Relaxed surfaces of HfNbO4 (P21/c)

Miller indices refer to the conventional cell with roughly a = 5.8 Å, b = 4.8 Å, c = 5.8 Å, beta = 114.3°. A slab's termination, or an adsorbate's site, needn't be the most stable one. Unless it was free, the lattice is the bulk crystal's, which may come from another functional.

A (11-1) slab with OH added as an adsorbate (HHf12Nb12O49, net moment 0.5 μB), relaxed in RPBE with the first 44 atoms held:
74
Lattice="7.6473 0 0 -2.2365 11.5547 0 0 0 24.705" pbc="T T F"
O 5.201 2.968 6.315
O 0.259 8.746 6.315
O 6.489 5.726 6.359
O 1.547 11.503 6.359
O 6.464 0.588 7.367
O 2.543 2.353 7.362
O 0.107 3.466 7.446
Nb 5.836 4.321 7.402
O 1.522 6.365 7.368
O 5.249 8.13 7.362
O 2.813 9.244 7.446
Nb 0.894 10.099 7.402
O 3.947 5.242 7.468
O -0.994 11.019 7.468
Hf 4.499 1.452 7.57
Hf -0.443 7.229 7.57
Hf 0.682 1.469 7.745
Hf 3.388 7.246 7.745
Nb 2.027 4.355 7.759
Nb 4.732 10.133 7.759
O 3.833 0.05 9.046
O 5.195 2.934 8.968
O -1.109 5.828 9.046
O 0.253 8.712 8.968
O 0.684 1.521 9.706
O 2.038 4.377 9.671
O 3.39 7.299 9.706
O 4.744 10.154 9.671
Nb 0.008 0.055 11.103
Nb 3.831 0.055 11.103
O 5.759 0.892 11.105
O 3.251 2.075 11.095
Hf 1.36 2.944 11.103
Hf 5.184 2.944 11.103
O -0.53 3.813 11.11
O 4.609 4.996 11.1
Nb -1.111 5.833 11.103
Nb 2.713 5.833 11.103
O 0.818 6.669 11.105
O 5.956 7.852 11.095
Hf 0.242 8.721 11.102
Hf 4.066 8.721 11.102
O 2.175 9.591 11.11
O -0.333 10.774 11.1
O 2.066 4.387 12.468
O 3.388 7.287 12.535
O 4.747 10.129 12.478
O 0.682 1.539 12.555
O 3.844 0.046 13.138
O -1.127 5.872 13.141
O 5.145 2.971 13.222
O 0.259 8.711 13.232
Hf 2.054 4.422 14.426
Nb 3.413 7.316 14.441
Hf 4.762 10.201 14.432
O 6.378 0.615 14.572
O 0.182 3.62 14.648
Hf 5.89 4.452 14.59
Hf 0.941 10.209 14.612
Nb 0.726 1.532 14.65
O 2.658 2.44 14.659
O 1.502 6.44 14.716
O 5.329 8.183 14.743
O -1.009 11.02 14.71
Nb 4.566 1.566 14.762
O 3.923 5.325 14.836
Nb -0.396 7.352 14.802
O 2.9 9.3 14.85
O 3.885 0.188 15.812
O -1.035 5.931 15.832
O 5.231 2.892 15.864
O 0.234 8.703 15.888
O 0.503 1.589 16.56
H -0.219 1.963 17.089

A (11-1) slab with N2 added as an adsorbate (Hf12N2Nb12O48, net moment 0.4 μB), relaxed in RPBE with the first 44 atoms held:
74
Lattice="7.6473 0 0 -2.2365 11.5547 0 0 0 24.705" pbc="T T F"
O 5.201 2.968 6.315
O 0.259 8.746 6.315
O 6.489 5.726 6.359
O 1.547 11.503 6.359
O 6.464 0.588 7.367
O 2.543 2.353 7.362
O 0.107 3.466 7.446
Nb 5.836 4.321 7.402
O 1.522 6.365 7.368
O 5.249 8.13 7.362
O 2.813 9.244 7.446
Nb 0.894 10.099 7.402
O 3.947 5.242 7.468
O -0.994 11.019 7.468
Hf 4.499 1.452 7.57
Hf -0.443 7.229 7.57
Hf 0.682 1.469 7.745
Hf 3.388 7.246 7.745
Nb 2.027 4.355 7.759
Nb 4.732 10.133 7.759
O 3.833 0.05 9.046
O 5.195 2.934 8.968
O -1.109 5.828 9.046
O 0.253 8.712 8.968
O 0.684 1.521 9.706
O 2.038 4.377 9.671
O 3.39 7.299 9.706
O 4.744 10.154 9.671
Nb 0.008 0.055 11.103
Nb 3.831 0.055 11.103
O 5.759 0.892 11.105
O 3.251 2.075 11.095
Hf 1.36 2.944 11.103
Hf 5.184 2.944 11.103
O -0.53 3.813 11.11
O 4.609 4.996 11.1
Nb -1.111 5.833 11.103
Nb 2.713 5.833 11.103
O 0.818 6.669 11.105
O 5.956 7.852 11.095
Hf 0.242 8.721 11.102
Hf 4.066 8.721 11.102
O 2.175 9.591 11.11
O -0.333 10.774 11.1
O 0.684 1.508 12.478
O 2.056 4.388 12.473
O 3.383 7.286 12.535
O 4.725 10.14 12.482
O 3.845 0.047 13.143
O -1.125 5.868 13.141
O 5.157 2.961 13.218
O 0.245 8.705 13.225
Hf 2.046 4.43 14.43
Nb 3.398 7.313 14.44
Hf 4.734 10.187 14.437
Hf 5.88 4.436 14.602
Hf 0.917 10.204 14.612
O 6.397 0.633 14.675
Nb 0.693 1.524 14.661
O 2.628 2.436 14.679
O 0.175 3.593 14.69
O 1.484 6.432 14.718
O 5.314 8.192 14.744
O -1.038 11.018 14.706
Nb 4.53 1.565 14.766
O 3.912 5.316 14.818
Nb -0.413 7.343 14.794
O 2.874 9.303 14.839
O 3.846 0.178 15.811
O -1.057 5.933 15.83
O 5.189 2.907 15.853
O 0.217 8.696 15.881
N 0.689 1.537 16.784
N 0.687 1.535 17.916
